Relaxed structures: R-3c IrF3(01-12) on R-3c GaF3(01-12)

1 cell of IrF3(01-12) on 1 of GaF3(01-12), with [2-1-10] along [2-1-10]; the film is strained by −1.2% and −2.5% in the plane and +0.8% along its normal. The learned potential PET-MAD placed the film on the substrate, for up to three pairs of terminations. DFT then relaxed up to 6 Å on each side of the interface, with the rest of the substrate held and the rest of the film rigid, and the same atoms of each slab alone.

The strained slab of R-3c IrF3(01-12) alone (36 F and 12 Ir atoms), relaxed in r2SCAN+rVV10:
48
Lattice="4.8291 0 0 0 5.2051 0 0 0 34.56" pbc="T T F"
F 1.493 2.402 6.512
F 3.108 0.367 7.476
F 3.93 2.98 7.484
Ir 2.321 2.061 8.204
Ir 4.729 4.655 8.203
F 0.689 1.153 8.905
F 1.562 3.768 8.892
F 3.245 1.812 10.035
F 3.979 4.436 10.038
F 0.763 2.498 11.174
F 1.673 5.097 11.176
Ir 2.425 1.617 11.841
Ir 0.014 4.222 11.838
F 4.083 0.737 12.512
F 3.178 3.34 12.509
F 1.579 1.407 13.657
F 0.852 4.011 13.657
F 4.085 2.077 14.801
F 3.183 4.683 14.796
Ir 2.424 1.196 15.468
Ir 0.009 3.798 15.468
F 0.763 0.315 16.131
F 1.669 2.917 16.135
F 3.267 0.986 17.28
F 3.993 3.587 17.28
F 0.768 1.658 18.419
F 1.671 4.257 18.424
Ir 2.423 0.773 19.091
Ir 0.01 3.376 19.09
F 3.178 2.494 19.754
F 4.083 5.097 19.757
F 1.579 0.562 20.902
F 0.852 3.166 20.903
F 4.085 1.232 22.047
F 3.183 3.838 22.042
Ir 2.42 0.347 22.724
Ir 0.008 2.951 22.719
F 1.664 2.069 23.392
F 0.763 4.667 23.391
F 3.274 0.121 24.538
F 4.023 2.735 24.532
F 0.835 0.765 25.696
F 1.75 3.368 25.696
Ir 0.094 2.486 26.363
Ir 2.52 5.101 26.37
F 3.302 1.593 27.083
F 4.16 4.194 27.104
F 0.919 2.16 28.057
